Relaxed surfaces of Gd3RuO7 (Cmcm)

Miller indices refer to the conventional cell with roughly a = 10.6 Å, b = 7.3 Å, c = 7.4 Å. A slab's termination, or an adsorbate's site, needn't be the most stable one. Unless it was free, the lattice is the bulk crystal's, which may come from another functional.

A (101) slab (18 Gd, 42 O and 6 Ru atoms, net moment 40.4 μB), relaxed in r2SCAN with the first 35 atoms held:
66
Lattice="7.3966 0 0 -0.0027 12.935 0 0 0 24.47" pbc="T T F"
O 4.034 2.799 6.612
O 1.464 11.626 7.031
O 2.193 5.106 7.053
O 3.803 8.484 7.334
O 6.038 11.902 7.311
O 7.249 2.061 7.369
O 5.048 5.375 7.414
Gd 5.264 1.253 7.802
Ru 3.693 4.105 7.829
Gd 5.688 7.494 7.871
Ru 7.376 10.803 7.948
Gd 0.27 4.152 7.979
Gd 3.417 10.6 7.987
Gd 1.489 0.793 8.161
Gd 2.229 7.144 8.191
O 1.395 9.405 8.455
O 2.185 2.943 8.562
O 0.147 6.469 8.633
O 3.532 12.898 8.627
O 6.037 9.648 8.758
O 4.932 3.166 9.05
O 3.071 5.267 9.468
O 0.614 11.731 9.471
O 5.959 0.782 9.987
O 5.124 7.245 9.986
O 0.174 4.099 10.263
O 3.511 10.569 10.265
O 1.293 1.151 10.433
O 2.403 7.626 10.438
Gd 2.202 3.3 10.824
Gd 1.484 9.765 10.823
Gd 7.143 6.28 10.933
Gd 3.936 12.751 10.932
Ru 3.683 6.318 10.987
Ru 0.001 12.786 10.986
Gd 5.888 2.857 11.122
Gd 5.144 9.3 11.179
O 5.121 5.04 11.526
O 5.948 11.486 11.509
O 7.212 8.49 11.658
O 3.867 2.038 11.76
O 2.325 5.364 11.979
O 1.309 11.804 12.009
O 6.728 0.877 12.465
O 4.248 7.327 12.516
O 2.286 9.361 12.966
O 1.45 2.908 13.132
O 7.179 6.184 13.326
O 3.862 12.61 13.32
O 5.082 9.655 13.434
O 6.188 3.293 13.567
Gd 5.135 5.39 13.784
Gd 5.898 11.78 13.799
Gd 3.482 1.923 13.932
Gd 0.206 8.426 13.872
Ru 7.392 1.815 14.012
Gd 1.627 5.079 14.018
Gd 2.103 11.409 14.122
Ru 3.663 8.484 14.199
O 1.478 0.746 14.618
O 3.522 4.096 14.6
O 2.157 7.25 14.559
O 0.151 10.535 14.585
O 6.034 0.942 14.943
O 4.939 7.435 14.974
O 3.244 9.762 15.376

A (101) slab with CO added as an adsorbate (1 C, 18 Gd, 43 O and 6 Ru atoms, net moment 42 μB), relaxed in r2SCAN with the first 35 atoms held:
68
Lattice="7.3966 0 0 -0.0027 12.935 0 0 0 24.47" pbc="T T F"
O 4.034 2.799 6.612
O 1.464 11.626 7.031
O 2.193 5.106 7.053
O 3.803 8.484 7.334
O 6.038 11.902 7.311
O 7.249 2.061 7.369
O 5.048 5.375 7.414
Gd 5.264 1.253 7.802
Ru 3.693 4.105 7.829
Gd 5.688 7.494 7.871
Ru 7.376 10.803 7.948
Gd 0.27 4.152 7.979
Gd 3.417 10.6 7.987
Gd 1.489 0.793 8.161
Gd 2.229 7.144 8.191
O 1.395 9.405 8.455
O 2.185 2.943 8.562
O 0.147 6.469 8.633
O 3.532 12.898 8.627
O 6.037 9.648 8.758
O 4.932 3.166 9.05
O 3.071 5.267 9.468
O 0.614 11.731 9.471
O 5.959 0.782 9.987
O 5.124 7.245 9.986
O 0.174 4.099 10.263
O 3.511 10.569 10.265
O 1.293 1.151 10.433
O 2.403 7.626 10.438
Gd 2.202 3.3 10.824
Gd 1.484 9.765 10.823
Gd 7.143 6.28 10.933
Gd 3.936 12.751 10.932
Ru 3.683 6.318 10.987
Ru 0.001 12.786 10.986
Gd 5.866 2.865 11.078
Gd 5.135 9.29 11.127
O 5.131 5.037 11.523
O 5.949 11.464 11.464
O 7.212 8.473 11.69
O 3.84 2.031 11.753
O 2.351 5.36 11.996
O 1.315 11.826 11.987
O 6.711 0.77 12.517
O 4.305 7.293 12.516
O 2.55 9.503 12.851
O 1.479 3.019 13.152
O 7.226 6.111 13.33
O 5.265 9.623 13.372
O 3.932 12.646 13.371
O 6.123 3.191 13.502
Gd 5.935 11.713 13.742
Gd 5.169 5.426 13.802
Ru 0.142 1.947 13.927
Gd 3.503 1.959 13.915
Gd 7.18 8.402 13.972
Gd 1.731 5.253 14.09
Ru 3.731 8.521 14.115
Gd 2.17 11.344 14.121
O 1.515 0.778 14.538
O 2.246 7.357 14.537
O 3.567 4.097 14.613
O 0.187 10.525 14.584
O 5.197 7.482 14.906
O 5.936 0.969 15.302
O 3.437 9.868 15.318
C 6.638 1.91 15.774
O 6.767 2.579 16.746

A (101) slab with CO added as an adsorbate (1 C, 18 Gd, 43 O and 6 Ru atoms, net moment 41.5 μB), relaxed in r2SCAN with the first 35 atoms held:
68
Lattice="7.3966 0 0 -0.0027 12.935 0 0 0 24.47" pbc="T T F"
O 3.272 9.79 6.607
O 6.079 0.943 6.997
O 5.005 7.481 7.02
O 1.508 0.78 7.337
O 3.547 4.11 7.362
O 2.196 7.256 7.426
O 0.157 10.548 7.376
Ru 3.695 8.511 7.796
Gd 2.116 11.414 7.841
Ru 0.015 1.826 7.943
Gd 1.651 5.096 7.927
Gd 3.498 1.953 8.067
Gd 0.215 8.434 8.086
Gd 5.143 5.427 8.194
Gd 5.905 11.791 8.163
O 6.177 3.284 8.402
O 5.074 9.705 8.574
O 7.205 6.177 8.658
O 3.869 12.645 8.657
O 1.465 2.928 8.834
O 2.277 9.382 9.002
O 6.769 0.904 9.471
O 4.312 7.368 9.468
O 1.277 11.815 9.949
O 2.397 5.348 9.952
O 3.872 2.054 10.282
O 7.209 8.519 10.287
O 5.126 5.057 10.46
O 5.954 11.527 10.461
Gd 5.899 2.857 10.839
Gd 5.181 9.324 10.842
Ru 3.683 6.318 10.983
Gd 7.143 6.28 11.037
Ru 0.001 12.786 10.984
Gd 3.936 12.751 11.038
Gd 2.221 3.32 11.142
Gd 1.507 9.75 11.093
O 1.332 1.153 11.51
O 2.354 7.6 11.543
O 0.184 4.116 11.705
O 3.501 10.585 11.783
O 5.934 0.786 11.965
O 5.13 7.233 11.994
O 3.086 5.262 12.488
O 0.588 11.802 12.492
O 5.024 3.232 12.967
O 6.093 9.668 13.086
O 2.214 2.915 13.396
O 0.134 6.439 13.367
O 3.614 12.879 13.43
O 1.419 9.339 13.508
Gd 1.514 0.754 13.765
Gd 2.247 7.057 13.785
Gd 0.259 4.112 13.974
Gd 3.412 10.597 14.029
Ru 3.664 4.144 14.149
Ru 0.093 10.546 14.056
Gd 5.217 1.4 14.156
Gd 5.706 7.497 14.19
O 3.78 8.483 14.526
O 7.264 1.968 14.595
O 4.941 5.463 14.606
O 2.126 5.061 14.924
O 1.436 11.578 14.937
O 4.046 2.858 15.393
O 5.557 11.19 15.459
C 6.259 10.149 15.596
O 6.181 9.108 16.228

A (101) slab with CO added as an adsorbate (1 C, 18 Gd, 43 O and 6 Ru atoms, net moment 41.6 μB), relaxed in r2SCAN with the first 35 atoms held:
68
Lattice="7.3966 0 0 -0.0027 12.935 0 0 0 24.47" pbc="T T F"
O 3.272 9.79 6.607
O 6.079 0.943 6.997
O 5.005 7.481 7.02
O 1.508 0.78 7.337
O 3.547 4.11 7.362
O 2.196 7.256 7.426
O 0.157 10.548 7.376
Ru 3.695 8.511 7.796
Gd 2.116 11.414 7.841
Ru 0.015 1.826 7.943
Gd 1.651 5.096 7.927
Gd 3.498 1.953 8.067
Gd 0.215 8.434 8.086
Gd 5.143 5.427 8.194
Gd 5.905 11.791 8.163
O 6.177 3.284 8.402
O 5.074 9.705 8.574
O 7.205 6.177 8.658
O 3.869 12.645 8.657
O 1.465 2.928 8.834
O 2.277 9.382 9.002
O 6.769 0.904 9.471
O 4.312 7.368 9.468
O 1.277 11.815 9.949
O 2.397 5.348 9.952
O 3.872 2.054 10.282
O 7.209 8.519 10.287
O 5.126 5.057 10.46
O 5.954 11.527 10.461
Gd 5.899 2.857 10.839
Gd 5.181 9.324 10.842
Ru 3.683 6.318 10.983
Gd 7.143 6.28 11.037
Ru 0.001 12.786 10.984
Gd 3.936 12.751 11.038
Gd 2.223 3.333 11.143
Gd 1.526 9.755 11.119
O 1.284 1.22 11.506
O 2.375 7.631 11.557
O 0.163 4.147 11.728
O 3.547 10.577 11.784
O 5.919 0.767 11.956
O 5.139 7.232 11.992
O 3.132 5.328 12.532
O 0.649 11.864 12.536
O 4.888 3.128 12.9
O 5.863 9.576 13.211
O 2.145 2.982 13.383
O 0.115 6.481 13.37
O 3.492 12.883 13.385
O 1.239 9.416 13.493
Gd 1.492 0.877 13.737
Gd 2.178 7.16 13.791
Ru 7.219 10.661 13.941
Gd 0.22 4.179 14.016
Gd 3.849 10.622 13.969
Ru 3.671 4.091 14.131
Gd 5.241 1.256 14.164
Gd 5.623 7.356 14.151
O 7.234 2.046 14.599
O 5.137 5.253 14.596
O 3.77 8.484 14.637
O 5.853 11.824 14.573
O 2.178 5.118 14.911
O 3.959 2.74 15.332
O 1.496 11.608 15.315
C 0.764 10.679 15.769
O 0.624 10.001 16.734

A (101) slab with CO added as an adsorbate (1 C, 18 Gd, 43 O and 6 Ru atoms, net moment 42 μB), relaxed in r2SCAN with the first 35 atoms held:
68
Lattice="7.3966 0 0 -0.0027 12.935 0 0 0 24.47" pbc="T T F"
O 4.034 2.799 6.612
O 1.464 11.626 7.031
O 2.193 5.106 7.053
O 3.803 8.484 7.334
O 6.038 11.902 7.311
O 7.249 2.061 7.369
O 5.048 5.375 7.414
Gd 5.264 1.253 7.802
Ru 3.693 4.105 7.829
Gd 5.688 7.494 7.871
Ru 7.376 10.803 7.948
Gd 0.27 4.152 7.979
Gd 3.417 10.6 7.987
Gd 1.489 0.793 8.161
Gd 2.229 7.144 8.191
O 1.395 9.405 8.455
O 2.185 2.943 8.562
O 0.147 6.469 8.633
O 3.532 12.898 8.627
O 6.037 9.648 8.758
O 4.932 3.166 9.05
O 3.071 5.267 9.468
O 0.614 11.731 9.471
O 5.959 0.782 9.987
O 5.124 7.245 9.986
O 0.174 4.099 10.263
O 3.511 10.569 10.265
O 1.293 1.151 10.433
O 2.403 7.626 10.438
Gd 2.202 3.3 10.824
Gd 1.484 9.765 10.823
Gd 7.143 6.28 10.933
Gd 3.936 12.751 10.932
Ru 3.683 6.318 10.987
Ru 0.001 12.786 10.986
Gd 5.871 2.86 11.032
Gd 5.144 9.294 11.117
O 5.962 11.497 11.461
O 5.124 5.037 11.551
O 3.888 2.05 11.729
O 7.21 8.497 11.664
O 2.346 5.359 11.995
O 1.307 11.853 12.028
O 6.808 0.897 12.464
O 4.307 7.341 12.496
O 2.497 9.482 12.883
O 1.51 2.794 13.135
O 7.191 6.131 13.265
O 3.911 12.647 13.316
O 5.238 9.629 13.358
O 5.892 3.218 13.684
Gd 5.916 11.724 13.765
Gd 3.559 2.002 13.914
Gd 5.096 5.6 13.863
Gd 7.209 8.425 13.941
Ru 0.359 1.476 14.124
Gd 1.67 5.186 14.114
Ru 3.723 8.533 14.114
Gd 2.198 11.325 14.168
C 6.821 3.189 14.546
O 2.31 7.282 14.535
O 0.206 10.515 14.55
O 3.551 4.152 14.603
O 5.23 7.563 14.93
O 1.857 0.813 14.96
O 6.44 0.608 15.075
O 7.145 4.07 15.34
O 3.432 9.858 15.344

A (101) slab with CO added as an adsorbate (1 C, 18 Gd, 43 O and 6 Ru atoms, net moment 42 μB), relaxed in r2SCAN with the first 35 atoms held:
68
Lattice="7.3966 0 0 -0.0027 12.935 0 0 0 24.47" pbc="T T F"
O 3.272 9.79 6.607
O 6.079 0.943 6.997
O 5.005 7.481 7.02
O 1.508 0.78 7.337
O 3.547 4.11 7.362
O 2.196 7.256 7.426
O 0.157 10.548 7.376
Ru 3.695 8.511 7.796
Gd 2.116 11.414 7.841
Ru 0.015 1.826 7.943
Gd 1.651 5.096 7.927
Gd 3.498 1.953 8.067
Gd 0.215 8.434 8.086
Gd 5.143 5.427 8.194
Gd 5.905 11.791 8.163
O 6.177 3.284 8.402
O 5.074 9.705 8.574
O 7.205 6.177 8.658
O 3.869 12.645 8.657
O 1.465 2.928 8.834
O 2.277 9.382 9.002
O 6.769 0.904 9.471
O 4.312 7.368 9.468
O 1.277 11.815 9.949
O 2.397 5.348 9.952
O 3.872 2.054 10.282
O 7.209 8.519 10.287
O 5.126 5.057 10.46
O 5.954 11.527 10.461
Gd 5.899 2.857 10.839
Gd 5.181 9.324 10.842
Ru 3.683 6.318 10.983
Gd 7.143 6.28 11.037
Ru 0.001 12.786 10.984
Gd 3.936 12.751 11.038
Gd 2.234 3.326 11.153
Gd 1.455 9.767 11.196
O 1.296 1.167 11.485
O 2.397 7.626 11.548
O 0.189 4.127 11.691
O 3.489 10.601 11.75
O 5.955 0.789 11.948
O 5.13 7.222 11.984
O 3.068 5.259 12.474
O 0.57 11.761 12.49
O 4.999 3.208 12.942
O 6.122 9.627 12.968
O 3.561 0.047 13.312
O 2.233 2.968 13.399
O 0.181 6.477 13.366
O 1.437 9.406 13.538
Gd 1.469 0.738 13.771
Gd 2.301 7.158 13.801
Gd 0.334 4.161 13.969
Gd 3.418 10.677 14
Gd 5.28 1.286 14.149
Ru 3.719 4.152 14.146
Gd 5.791 7.698 14.058
Ru 7.375 10.672 14.165
O 4.902 5.512 14.49
O 7.271 2.066 14.58
O 3.862 8.553 14.623
O 5.991 11.869 14.584
O 2.202 5.114 14.93
O 1.567 11.694 14.892
O 4.064 2.876 15.36
C 7.204 9.743 15.77
O 7.183 9.168 16.768

A (101) slab with CO added as an adsorbate (1 C, 18 Gd, 43 O and 6 Ru atoms, net moment 42 μB), relaxed in r2SCAN with the first 35 atoms held:
68
Lattice="7.3966 0 0 -0.0027 12.935 0 0 0 24.47" pbc="T T F"
O 4.034 2.799 6.612
O 1.464 11.626 7.031
O 2.193 5.106 7.053
O 3.803 8.484 7.334
O 6.038 11.902 7.311
O 7.249 2.061 7.369
O 5.048 5.375 7.414
Gd 5.264 1.253 7.802
Ru 3.693 4.105 7.829
Gd 5.688 7.494 7.871
Ru 7.376 10.803 7.948
Gd 0.27 4.152 7.979
Gd 3.417 10.6 7.987
Gd 1.489 0.793 8.161
Gd 2.229 7.144 8.191
O 1.395 9.405 8.455
O 2.185 2.943 8.562
O 0.147 6.469 8.633
O 3.532 12.898 8.627
O 6.037 9.648 8.758
O 4.932 3.166 9.05
O 3.071 5.267 9.468
O 0.614 11.731 9.471
O 5.959 0.782 9.987
O 5.124 7.245 9.986
O 0.174 4.099 10.263
O 3.511 10.569 10.265
O 1.293 1.151 10.433
O 2.403 7.626 10.438
Gd 2.202 3.3 10.824
Gd 1.484 9.765 10.823
Gd 7.143 6.28 10.933
Gd 3.936 12.751 10.932
Ru 3.683 6.318 10.987
Ru 0.001 12.786 10.986
Gd 5.936 2.844 11.15
Gd 5.136 9.292 11.205
O 5.13 5.053 11.506
O 5.986 11.477 11.472
O 3.893 2.024 11.742
O 7.215 8.485 11.671
O 2.367 5.37 12.006
O 1.326 11.82 11.971
O 6.777 0.851 12.486
O 4.264 7.36 12.502
O 1.198 3.023 12.922
O 2.307 9.362 12.946
O 3.868 12.566 13.266
O 7.14 6.143 13.351
O 5.918 3.199 13.532
O 5.059 9.674 13.454
Gd 5.058 5.404 13.757
Gd 5.941 11.825 13.791
Gd 0.227 8.396 13.878
Gd 3.947 1.911 13.97
Gd 1.574 4.957 14.023
Ru 7.39 1.947 14.134
Gd 2.125 11.414 14.09
Ru 3.65 8.49 14.204
O 1.424 0.778 14.531
O 2.166 7.235 14.525
O 0.181 10.523 14.547
O 3.486 4.056 14.601
O 5.828 0.903 14.884
O 4.913 7.445 14.968
O 3.193 9.744 15.378
C 0.191 2.861 15.754
O 0.23 3.393 16.774

A (101) slab (18 Gd, 42 O and 6 Ru atoms, net moment 40.4 μB), relaxed in r2SCAN with the first 35 atoms held:
66
Lattice="7.3966 0 0 -0.0027 12.935 0 0 0 24.47" pbc="T T F"
O 3.272 9.79 6.607
O 6.079 0.943 6.997
O 5.005 7.481 7.02
O 1.508 0.78 7.337
O 3.547 4.11 7.362
O 2.196 7.256 7.426
O 0.157 10.548 7.376
Ru 3.695 8.511 7.796
Gd 2.116 11.414 7.841
Ru 0.015 1.826 7.943
Gd 1.651 5.096 7.927
Gd 3.498 1.953 8.067
Gd 0.215 8.434 8.086
Gd 5.143 5.427 8.194
Gd 5.905 11.791 8.163
O 6.177 3.284 8.402
O 5.074 9.705 8.574
O 7.205 6.177 8.658
O 3.869 12.645 8.657
O 1.465 2.928 8.834
O 2.277 9.382 9.002
O 6.769 0.904 9.471
O 4.312 7.368 9.468
O 1.277 11.815 9.949
O 2.397 5.348 9.952
O 3.872 2.054 10.282
O 7.209 8.519 10.287
O 5.126 5.057 10.46
O 5.954 11.527 10.461
Gd 5.899 2.857 10.839
Gd 5.181 9.324 10.842
Ru 3.683 6.318 10.983
Gd 7.143 6.28 11.037
Ru 0.001 12.786 10.984
Gd 3.936 12.751 11.038
Gd 2.235 3.311 11.186
Gd 1.495 9.758 11.154
O 1.295 1.185 11.538
O 2.393 7.635 11.531
O 0.174 4.14 11.729
O 3.516 10.577 11.774
O 5.936 0.783 11.968
O 5.141 7.241 11.98
O 3.125 5.315 12.509
O 0.652 11.75 12.468
O 4.872 3.162 12.886
O 6.08 9.637 13.183
O 0.169 6.496 13.35
O 3.518 12.929 13.347
O 2.181 2.98 13.44
O 1.412 9.426 13.533
Gd 1.475 0.819 13.799
Gd 2.238 7.191 13.774
Gd 0.26 4.195 14.009
Gd 3.42 10.636 14.013
Ru 7.383 10.816 14.003
Gd 5.699 7.499 14.092
Gd 5.256 1.256 14.154
Ru 3.713 4.124 14.152
O 5.143 5.337 14.548
O 7.228 2.094 14.578
O 3.826 8.504 14.644
O 6.019 11.911 14.614
O 2.248 5.144 14.919
O 1.452 11.661 14.934
O 4.063 2.831 15.368

A (110) slab (12 Gd, 28 O and 4 Ru atoms, net moment 20.1 μB), relaxed in r2SCAN+rVV10 with the first 19 atoms held:
44
Lattice="6.4245 0 0 0 7.3858 0 0 0 27.3443" pbc="T T F"
Gd 2.454 5.539 11.625
Ru 6.123 0 11.785
Ru 6.123 3.693 11.785
Gd 3.367 1.846 11.946
O 1.582 0.305 12.15
O 1.582 3.388 12.15
O 0.058 5.539 12.312
O 5.775 0.305 13.672
O 5.775 3.388 13.672
O 2.784 5.539 13.825
O 3.006 1.846 14.151
Gd 4.968 5.539 14.293
Gd 1.739 0 14.777
Gd 1.739 3.693 14.777
Gd 4.935 1.846 15.26
O 0.472 5.539 15.402
O 0.694 1.846 15.728
O 4.128 3.998 15.881
O 4.128 7.081 15.881
O 1.844 0.231 7.86
O 5.05 5.612 7.896
O 5.229 1.855 8.184
Gd 0.774 5.768 8.313
Gd 3.921 0.05 8.731
Gd 4.329 3.775 9.034
Gd 0.765 1.706 9.177
O 2.685 5.353 9.392
O 2.92 2.017 9.767
O 0.07 3.976 9.865
O 0.084 7.062 9.939
O 5.752 1.846 11.255
O 4.231 7.085 11.379
O 4.25 4.033 11.453
O 1.88 3.977 17.11
O 3.51 1.792 17.208
Gd 0.337 5.505 17.604
O 2.017 7.094 17.675
Ru 3.962 7.306 17.7
Ru 3.879 3.679 17.815
Gd 1.135 1.942 17.873
O 5.777 0.337 18.028
O 5.746 3.396 18.065
O 4.377 5.54 18.218
O 2.933 3.292 19.227

A (101) slab (24 Gd, 56 O and 8 Ru atoms, net moment 32 μB), relaxed in r2SCAN+rVV10 with the first 34 atoms held:
88
Lattice="7.242 0 0 0 12.9306 0 0 0 27.5048" pbc="T T F"
O 1.362 1.145 11.716
O 2.259 7.611 11.716
Gd 2.201 3.33 12.073
Gd 1.42 9.796 12.073
Gd 0 6.328 12.237
Ru 3.621 6.328 12.237
Ru 0 12.793 12.237
Gd 3.621 12.793 12.237
Gd 5.822 2.86 12.4
Gd 5.041 9.325 12.4
O 4.983 5.045 12.758
O 5.88 11.511 12.758
O 3.818 2.066 12.953
O 7.045 8.531 12.953
O 2.259 5.394 13.259
O 1.362 11.859 13.259
O 6.604 0.917 13.752
O 4.259 7.383 13.752
O 1.362 2.906 14.246
O 2.259 9.372 14.246
O 7.045 6.234 14.552
O 3.818 12.7 14.552
O 5.88 3.255 14.747
O 4.983 9.72 14.747
Gd 5.041 5.44 15.104
Gd 5.822 11.905 15.104
Ru 0 1.972 15.268
Gd 3.621 1.972 15.268
Gd 0 8.437 15.268
Ru 3.621 8.437 15.268
Gd 1.42 4.97 15.432
Gd 2.201 11.435 15.432
O 1.362 0.689 15.789
O 2.259 7.155 15.789
O 3.947 2.82 7.837
O 2.162 5.151 8.315
O 1.417 11.664 8.279
O 7.098 2.094 8.576
O 3.796 8.544 8.561
O 5.815 11.836 8.577
O 5.06 5.391 8.695
Gd 5.13 1.299 9.03
Ru 3.647 4.131 9.082
Gd 0.181 4.215 9.235
Gd 5.651 7.534 9.162
Gd 3.52 10.662 9.239
Ru -0.001 10.829 9.23
Gd 1.451 0.852 9.409
Gd 2.254 7.171 9.433
O 1.345 9.416 9.67
O 2.154 2.977 9.819
O 3.459 0.005 9.901
O 0.213 6.504 9.905
O 5.901 9.704 10.129
O 4.898 3.171 10.297
O 3.058 5.32 10.733
O 0.697 11.728 10.74
O 5.904 0.756 11.21
O 5.022 7.281 11.246
O 0.185 4.161 11.5
O 3.425 10.589 11.474
O 3.436 4.139 16.005
O 0.196 10.642 16.031
O 5.841 1.019 16.259
O 4.959 7.544 16.295
O 0.563 2.98 16.772
O 2.924 9.503 16.764
O 5.965 5.129 17.207
O 4.962 11.526 17.376
O 3.408 1.796 17.599
O 0.162 8.295 17.604
O 1.468 5.323 17.685
O 2.276 11.815 17.834
Gd 1.367 1.129 18.072
Gd 2.17 7.448 18.096
Gd 5.212 0.766 18.343
Gd 3.44 4.085 18.27
Ru 3.622 10.402 18.275
Gd 0.101 10.569 18.266
Ru 7.216 4.169 18.423
Gd 5.733 7.001 18.475
O 5.803 2.909 18.809
O 3.765 6.206 18.929
O 5.048 9.394 18.927
O 7.067 12.687 18.944
O 1.459 3.149 19.19
O 2.204 9.567 19.226
O 6.916 5.48 19.667

A (001) slab (24 Gd, 56 O and 8 Ru atoms, net moment 32 μB), relaxed in r2SCAN+rVV10 with the first 32 atoms held:
88
Lattice="7.242 0 0 0 10.6137 0 0 0 30.1515" pbc="T T F"
O 2.983 0 13.229
O 0.197 1.399 13.229
Gd 2.201 2.367 13.229
Gd 5.822 2.94 13.229
O 3.818 3.908 13.229
O 6.604 5.307 13.229
O 3.818 6.706 13.229
Gd 5.822 7.674 13.229
Gd 2.201 8.247 13.229
O 0.197 9.215 13.229
O 4.983 1.351 14.771
O 1.362 3.956 14.771
O 1.362 6.657 14.771
O 4.983 9.263 14.771
Gd 0 0 15.076
Ru 3.621 0 15.076
Ru 0 5.307 15.076
Gd 3.621 5.307 15.076
O 2.259 1.351 15.381
O 5.88 3.956 15.381
O 5.88 6.657 15.381
O 2.259 9.263 15.381
O 4.259 0 16.922
O 7.045 1.399 16.922
Gd 5.041 2.367 16.922
Gd 1.42 2.94 16.922
O 3.424 3.908 16.922
O 0.638 5.307 16.922
O 3.424 6.706 16.922
Gd 1.42 7.674 16.922
Gd 5.041 8.247 16.922
O 7.045 9.215 16.922
O 4.972 1.297 7.503
O 4.972 9.317 7.503
Ru 3.582 0 7.784
Gd 0.079 0 7.92
O 2.117 1.304 7.91
O 2.117 9.31 7.91
O 0.586 5.307 9.479
O 4.21 0 9.575
O 7.066 1.417 9.55
Gd 4.986 2.297 9.596
Gd 1.475 3.03 9.559
Gd 1.475 7.584 9.559
Gd 4.986 8.316 9.596
O 7.066 9.196 9.55
O 3.444 3.787 9.675
O 3.444 6.826 9.675
O 5.875 3.94 11.04
O 5.875 6.674 11.04
O 2.196 1.335 11.081
O 2.196 9.279 11.081
Ru 0.043 5.307 11.298
Gd 3.854 5.307 11.303
Gd 0.066 0 11.436
Ru 3.561 0 11.42
O 4.933 1.343 11.699
O 1.299 3.903 11.688
O 1.299 6.711 11.688
O 4.933 9.271 11.699
O 2.322 1.404 18.464
O 5.93 3.964 18.453
O 5.93 6.65 18.453
O 2.322 9.21 18.464
Ru 0.06 5.307 18.732
Gd 3.555 5.307 18.716
Gd 7.009 0 18.848
Ru 3.578 0 18.853
O 4.988 1.367 19.111
O 1.425 3.972 19.071
O 1.425 6.642 19.071
O 4.988 9.247 19.111
O 0.177 1.519 20.476
O 0.177 9.094 20.476
Gd 2.146 2.277 20.593
Gd 5.877 3.01 20.556
O 3.797 3.889 20.601
O 6.653 5.307 20.577
O 3.797 6.724 20.601
Gd 5.877 7.604 20.556
Gd 2.146 8.337 20.593
O 3.035 0 20.673
O 1.504 4.003 22.242
Gd 3.542 5.307 22.232
O 1.504 6.611 22.242
Ru 0.039 5.307 22.368
O 5.891 4.01 22.649
O 5.891 6.603 22.649

A (201) slab (18 Gd, 42 O and 6 Ru atoms, net moment 26 μB), relaxed in r2SCAN+rVV10 with the first 30 atoms held:
66
Lattice="7.242 0 0 -3.621 9.0946 0 0 0 29.5251" pbc="T T F"
O 4.983 1.768 12.039
O 2.259 6.343 12
Gd -1.42 9.018 11.964
O 4.259 4.303 12.197
O 2.259 2.263 12.394
O -2.259 6.838 12.356
Gd 2.201 8.683 12.43
O 0.197 8.119 13.216
O -0.197 3.487 13.333
Gd 0 5.803 13.274
Ru 3.621 5.803 13.274
Gd 5.041 2.922 14.119
O 1.362 0.248 14.155
O 2.259 4.767 14.193
O 2.983 7.302 14.352
O 5.88 0.743 14.51
O 4.983 5.262 14.549
Gd 1.42 2.588 14.585
O 3.424 2.023 15.371
Gd 0 8.802 15.429
Ru 3.621 8.802 15.429
O 0.197 6.486 15.488
O 5.88 3.247 16.309
Gd 2.201 5.921 16.274
O -2.259 7.766 16.348
O 0.638 1.207 16.507
O 1.362 3.742 16.665
Gd -1.42 5.587 16.739
O 2.259 8.261 16.704
O 3.818 5.022 17.525
O 1.173 8.948 7.74
O 1.87 0.028 8.085
Gd 3.286 8.8 8.938
Ru -0.154 8.855 8.904
O 3.475 6.711 9.157
O -0.693 7.185 9.517
O 5.197 3.322 9.931
Gd 1.468 6.052 9.974
O 3.06 1.121 10.111
O 2.258 3.848 10.217
O 1.439 8.378 10.225
Gd 5.006 5.547 10.328
O 0.242 0.501 10.947
Ru 3.657 2.792 11.039
O -0.183 5.086 11.105
Gd 0.077 2.858 11.232
Ru -0.021 2.739 17.594
Gd 3.507 2.686 17.626
O 3.419 0.395 17.672
O 1.31 6.375 18.387
Gd -2.236 8.88 18.361
O 5.852 1.733 18.569
O -0.519 4.264 18.648
O -1.47 6.752 18.683
O 1.397 2.152 18.898
Gd 1.512 8.591 18.864
O 3.464 7.974 19.628
Gd 3.689 5.798 19.664
Ru -0.024 6.011 19.795
O 3.746 3.314 19.9
Gd 5.855 3.14 20.444
O 0.228 7.675 20.507
O 1.459 5.032 20.666
O -1.526 5.341 20.85
Gd 1.846 2.942 21.002
O 0.026 2.256 21.713
